Relaxed structures: Pm-3m Ca3BiN(100) on P21 HfZrO4(001) [ferroelectric hafnia (100)]

2 cells of Ca3BiN(100) on 2 of HfZrO4(001), with [001] along [010]; the film is strained by +3.8% and +3.3% in the plane and −1.4% along its normal. The learned potential PET-MAD placed the film on the substrate, for up to three pairs of terminations. DFT then relaxed up to 6 Å on each side of the interface, with the rest of the substrate held and the rest of the film rigid, and the same atoms of each slab alone.

The strained slab of Pm-3m Ca3BiN(100) alone (10 Bi, 30 Ca and 10 N atoms), relaxed in r2SCAN+rVV10:
50
Lattice="0 5.0603 0 -10.0787 0 0 0 0 38.4" pbc="T T F"
Ca -1.149 2.317 7.299
N -1.637 5.058 7.361
Ca -3.735 4.953 7.454
Bi -4.14 2.424 9.47
Ca -1.094 4.905 9.578
Bi -9.004 2.393 9.729
Ca -6.762 4.929 9.711
Ca -3.976 4.932 11.884
Ca -6.538 2.401 12.005
Ca -1.5 2.394 11.964
N -6.553 4.932 11.972
N -1.506 4.931 11.998
Ca -9.075 4.931 12.1
Bi -9.062 2.4 14.393
Bi -4.023 2.4 14.393
Ca -6.543 4.93 14.393
Ca -1.503 4.93 14.393
Ca -6.543 2.4 16.798
Ca -1.503 2.4 16.798
Ca -9.062 4.93 16.798
N -6.543 4.93 16.798
Ca -4.023 4.93 16.798
N -1.503 4.93 16.798
Bi -9.062 2.4 19.202
Bi -4.023 2.4 19.202
Ca -6.543 4.93 19.202
Ca -1.503 4.93 19.202
Ca -6.543 2.4 21.607
Ca -1.503 2.4 21.607
Ca -9.062 4.93 21.607
N -6.543 4.93 21.607
Ca -4.023 4.93 21.607
N -1.503 4.93 21.607
Bi -9.062 2.4 24.011
Bi -4.023 2.4 24.011
Ca -6.543 4.93 24.011
Ca -1.503 4.93 24.011
Ca -4.045 4.929 26.291
Ca -6.558 2.401 26.429
Ca -1.487 2.401 26.403
N -6.551 4.929 26.381
N -1.508 4.93 26.434
Ca -9.018 4.93 26.515
Bi -3.972 2.399 28.657
Ca -1.729 4.93 28.694
Ca -6.131 4.924 28.821
Bi -9.161 2.4 28.952
Ca -8.738 4.929 31.005
Ca -6.165 2.386 31.099
N -6.635 4.944 31.05

The interface (10 Bi, 30 Ca, 16 Hf, 10 N, 64 O and 16 Zr atoms), relaxed in r2SCAN+rVV10:
146
Lattice="0 5.0603 0 -10.0787 0 0 0 0 60.48" pbc="T T F"
O -10.071 1.216 7.259
O -5.032 1.216 7.259
O -7.593 3.902 7.449
O -2.554 3.902 7.449
Hf -8.872 2.496 8.189
Hf -3.832 2.496 8.189
Hf -6.269 0.032 8.371
Hf -1.23 0.032 8.371
O -7.369 1.572 9.055
O -2.33 1.572 9.055
O -9.978 3.769 9.296
O -4.938 3.769 9.296
O -9.982 1.246 9.843
O -4.943 1.246 9.843
O -7.303 4.206 10.184
O -2.263 4.206 10.184
Zr -6.247 2.51 10.799
Zr -1.208 2.51 10.799
Zr -8.889 0.005 11.091
Zr -3.85 0.005 11.091
O -7.906 1.769 11.681
O -2.867 1.769 11.681
O -5.218 3.786 12.114
O -0.178 3.786 12.114
O -5.236 1.26 12.418
O -0.197 1.26 12.418
O -7.907 4.335 12.897
O -2.868 4.335 12.897
Hf -8.916 2.516 13.419
Hf -3.877 2.516 13.419
Hf -6.209 5.046 13.754
Hf -1.169 5.046 13.754
O -7.218 1.805 14.276
O -2.179 1.805 14.276
O -9.878 3.782 14.802
O -4.838 3.782 14.802
O -9.887 1.254 14.971
O -4.848 1.254 14.971
O -7.185 4.362 15.514
O -2.145 4.362 15.514
Zr -6.22 2.51 16.045
Zr -1.181 2.51 16.045
Zr -8.904 5.04 16.375
Zr -3.864 5.04 16.375
O -7.939 1.832 16.905
O -2.9 1.832 16.905
O -5.237 3.784 17.448
O -0.197 3.784 17.448
O -5.246 1.252 17.618
O -0.206 1.252 17.618
O -7.906 4.335 18.144
O -2.866 4.335 18.144
Hf -8.915 2.516 18.666
Hf -3.876 2.516 18.666
Hf -6.208 5.046 19.001
Hf -1.168 5.046 19.001
O -7.217 1.805 19.523
O -2.177 1.805 19.523
O -9.877 3.782 20.048
O -4.837 3.782 20.048
O -9.886 1.254 20.218
O -4.846 1.254 20.218
O -7.184 4.362 20.761
O -2.144 4.362 20.761
Zr -6.219 2.51 21.291
Zr -1.18 2.51 21.291
Zr -8.902 5.04 21.622
Zr -3.863 5.04 21.622
O -7.938 1.832 22.152
O -2.899 1.832 22.152
O -5.199 3.785 22.619
O -0.168 3.776 22.604
O -0.227 1.262 22.94
O -5.234 1.23 23.011
O -7.828 4.229 23.34
O -2.869 4.361 23.42
Hf -8.936 2.579 23.917
Hf -3.846 2.571 23.886
Hf -1.312 0.181 24.346
Hf -6.192 4.93 24.312
O -7.481 1.444 24.905
O -2.333 1.871 24.973
O -9.97 3.991 25.105
O -5.049 3.458 25.18
O -9.998 1.475 25.602
O -5.129 0.847 25.953
O -7.361 3.992 25.959
O -2.308 4.442 26.158
Zr -8.783 0.15 26.608
Zr -6.359 2.337 26.617
Zr -1.111 2.87 26.636
Zr -3.994 4.725 27.308
O -7.732 1.392 27.71
O -4.939 3.015 27.816
O -10.007 4.197 27.784
O -1.882 2.01 28.127
N -3.504 5.004 29.177
Ca -1.212 0.179 29.381
Ca -3.691 2.413 29.557
Bi -0.994 2.528 31.716
Ca -8.332 4.975 31.822
Ca -3.817 4.956 31.798
Bi -6.054 2.444 31.875
Ca -1.033 4.991 34.046
Ca -3.519 2.449 34.135
Ca -8.575 2.453 34.135
N -8.552 4.987 34.092
N -3.532 4.986 34.127
Ca -6.037 4.984 34.239
Bi -6.047 2.453 36.545
Bi -1.008 2.453 36.545
Ca -8.566 4.983 36.545
Ca -3.527 4.983 36.545
Ca -8.566 2.453 38.949
Ca -3.527 2.453 38.949
N -8.566 4.983 38.949
Ca -6.047 4.983 38.949
N -3.527 4.983 38.949
Ca -1.008 4.983 38.949
Bi -6.047 2.453 41.354
Bi -1.008 2.453 41.354
Ca -8.566 4.983 41.354
Ca -3.527 4.983 41.354
Ca -8.566 2.453 43.758
Ca -3.527 2.453 43.758
N -8.566 4.983 43.758
Ca -6.047 4.983 43.758
N -3.527 4.983 43.758
Ca -1.008 4.983 43.758
Bi -6.047 2.453 46.163
Bi -1.008 2.453 46.163
Ca -8.566 4.983 46.163
Ca -3.527 4.983 46.163
Ca -0.985 4.982 48.443
N -8.558 4.982 48.533
Ca -8.551 2.454 48.581
Ca -3.543 2.454 48.554
N -3.523 4.983 48.585
Ca -6.091 4.982 48.666
Bi -1.058 2.452 50.808
Ca -3.301 4.983 50.845
Ca -8.978 4.977 50.972
Bi -5.948 2.453 51.103
N -8.474 4.997 53.202
Ca -6.371 4.982 53.157
Ca -8.944 2.439 53.25

The interface (10 Bi, 30 Ca, 16 Hf, 10 N, 64 O and 16 Zr atoms), relaxed in r2SCAN+rVV10:
146
Lattice="0 5.0603 0 -10.0787 0 0 0 0 60.48" pbc="T T F"
O -5.072 1.251 7.252
O -0.033 1.251 7.252
O -7.528 3.938 7.427
O -2.488 3.938 7.427
Zr -6.26 2.526 8.21
Zr -1.22 2.526 8.21
Zr -8.858 0.051 8.36
Zr -3.819 0.051 8.36
O -7.793 1.614 9.063
O -2.753 1.614 9.063
O -5.121 3.786 9.333
O -0.081 3.786 9.333
O -5.163 1.265 9.856
O -0.124 1.265 9.856
O -7.767 4.186 10.181
O -2.727 4.186 10.181
Hf -8.878 2.529 10.787
Hf -3.839 2.529 10.787
Hf -6.219 0.02 11.105
Hf -1.18 0.02 11.105
O -7.251 1.747 11.681
O -2.212 1.747 11.681
O -9.89 3.791 12.09
O -4.85 3.791 12.09
O -9.897 1.266 12.407
O -4.858 1.266 12.407
O -7.185 4.362 12.894
O -2.145 4.362 12.894
Zr -6.22 2.51 13.424
Zr -1.181 2.51 13.424
Zr -8.904 5.04 13.754
Zr -3.864 5.04 13.754
O -7.939 1.832 14.285
O -2.9 1.832 14.285
O -5.237 3.784 14.828
O -0.197 3.784 14.828
O -5.246 1.252 14.997
O -0.206 1.252 14.997
O -7.906 4.335 15.523
O -2.866 4.335 15.523
Hf -8.915 2.516 16.045
Hf -3.876 2.516 16.045
Hf -6.208 5.046 16.38
Hf -1.168 5.046 16.38
O -7.217 1.805 16.902
O -2.177 1.805 16.902
O -9.877 3.782 17.428
O -4.837 3.782 17.428
O -9.886 1.254 17.598
O -4.846 1.254 17.598
O -7.184 4.362 18.14
O -2.144 4.362 18.14
Zr -6.219 2.51 18.671
Zr -1.18 2.51 18.671
Zr -8.902 5.04 19.001
Zr -3.863 5.04 19.001
O -7.938 1.832 19.532
O -2.899 1.832 19.532
O -5.236 3.784 20.074
O -0.196 3.784 20.074
O -5.245 1.252 20.244
O -0.205 1.252 20.244
O -7.905 4.335 20.77
O -2.865 4.335 20.77
Hf -8.914 2.516 21.292
Hf -3.874 2.516 21.292
Hf -6.207 5.046 21.627
Hf -1.167 5.046 21.627
O -7.216 1.805 22.149
O -2.176 1.805 22.149
O -9.887 3.794 22.603
O -4.835 3.798 22.64
O -9.886 1.25 22.918
O -4.86 1.266 22.913
O -7.207 4.309 23.392
O -2.145 4.347 23.402
Zr -6.238 2.522 23.946
Zr -1.171 2.532 23.937
Zr -3.817 0.036 24.257
Zr -8.892 5.015 24.254
O -7.845 1.701 24.882
O -2.806 1.794 24.879
O 0 3.647 25.131
O -5.187 3.835 25.204
O -0.128 1.133 25.712
O -5.166 1.289 25.655
O -7.849 4.162 26.127
O -2.773 4.276 26.055
Hf -3.914 2.689 26.602
Hf -8.882 2.492 26.677
Hf -6.261 0.021 26.826
Hf -1.26 0.118 26.998
O -7.285 1.556 27.54
O -0.427 3.437 27.575
O -2.683 1.544 27.707
O -5.008 3.88 27.836
Ca -1.665 2.8 29.41
Bi -9.7 0.531 29.602
Ca -7.135 0.5 31.636
Ca -9.315 3.035 31.644
N -2.247 2.975 31.717
Ca -4.63 3.002 31.836
Ca -1.947 0.412 31.854
N -6.991 2.969 31.901
Bi -4.555 0.448 34.104
Ca -2.003 2.955 34.135
Bi -9.589 0.441 34.177
Ca -7.079 2.982 34.187
Ca -7.07 0.433 36.562
Ca -2.03 0.433 36.562
Ca -9.59 2.963 36.562
N -7.07 2.963 36.562
Ca -4.55 2.963 36.562
N -2.03 2.963 36.562
Bi -9.59 0.433 38.966
Bi -4.55 0.433 38.966
Ca -7.07 2.963 38.966
Ca -2.03 2.963 38.966
Ca -7.07 0.433 41.37
Ca -2.03 0.433 41.37
Ca -9.59 2.963 41.37
N -7.07 2.963 41.37
Ca -4.55 2.963 41.37
N -2.03 2.963 41.37
Bi -9.59 0.433 43.775
Bi -4.55 0.433 43.775
Ca -7.07 2.963 43.775
Ca -2.03 2.963 43.775
Ca -7.07 0.433 46.179
Ca -2.03 0.433 46.179
Ca -9.59 2.963 46.179
N -7.07 2.963 46.179
Ca -4.55 2.963 46.179
N -2.03 2.963 46.179
Bi -4.543 0.431 48.54
Bi -9.58 0.433 48.599
Ca -7.005 2.962 48.6
Ca -2.099 2.958 48.56
Ca -9.667 2.96 50.758
Ca -6.97 0.434 50.909
N -1.948 2.954 50.865
N -7.314 2.962 51.066
Ca -2.127 0.435 51.166
Ca -4.267 2.962 51.203
Bi -4.815 0.432 53.267
Ca -6.737 2.966 53.271

The strained slab of Pm-3m Ca3BiN(100) alone (10 Bi, 30 Ca and 10 N atoms), relaxed in r2SCAN+rVV10:
50
Lattice="0 5.0603 0 -10.0787 0 0 0 0 38.4" pbc="T T F"
Bi -9.846 0.331 7.293
Ca -1.68 2.861 7.282
Ca -9.309 2.863 9.344
Ca -7.201 0.34 9.456
N -2.275 2.858 9.496
Ca -1.931 0.334 9.671
N -7.005 2.849 9.722
Ca -4.643 2.861 9.807
Bi -9.608 0.33 12.024
Bi -4.563 0.33 11.965
Ca -7.164 2.861 12.019
Ca -1.974 2.861 11.978
Ca -7.081 0.331 14.395
Ca -2.042 0.331 14.395
Ca -9.601 2.861 14.395
N -7.081 2.861 14.395
Ca -4.561 2.861 14.395
N -2.042 2.861 14.395
Bi -9.601 0.331 16.8
Bi -4.561 0.331 16.8
Ca -7.081 2.861 16.8
Ca -2.042 2.861 16.8
Ca -7.081 0.331 19.204
Ca -2.042 0.331 19.204
Ca -9.601 2.861 19.204
N -7.081 2.861 19.204
Ca -4.561 2.861 19.204
N -2.042 2.861 19.204
Bi -9.601 0.331 21.608
Bi -4.561 0.331 21.608
Ca -7.081 2.861 21.608
Ca -2.042 2.861 21.608
Ca -7.081 0.331 24.013
Ca -2.042 0.331 24.013
Ca -9.601 2.861 24.013
N -7.081 2.861 24.013
Ca -4.561 2.861 24.013
N -2.042 2.861 24.013
Bi -9.591 0.331 26.433
Bi -4.554 0.328 26.374
Ca -7.016 2.86 26.434
Ca -2.11 2.856 26.393
Ca -9.678 2.858 28.592
Ca -6.981 0.331 28.743
N -1.959 2.851 28.699
N -7.325 2.859 28.899
Ca -2.139 0.333 29
Ca -4.278 2.859 29.037
Bi -4.826 0.33 31.101
Ca -6.748 2.864 31.105
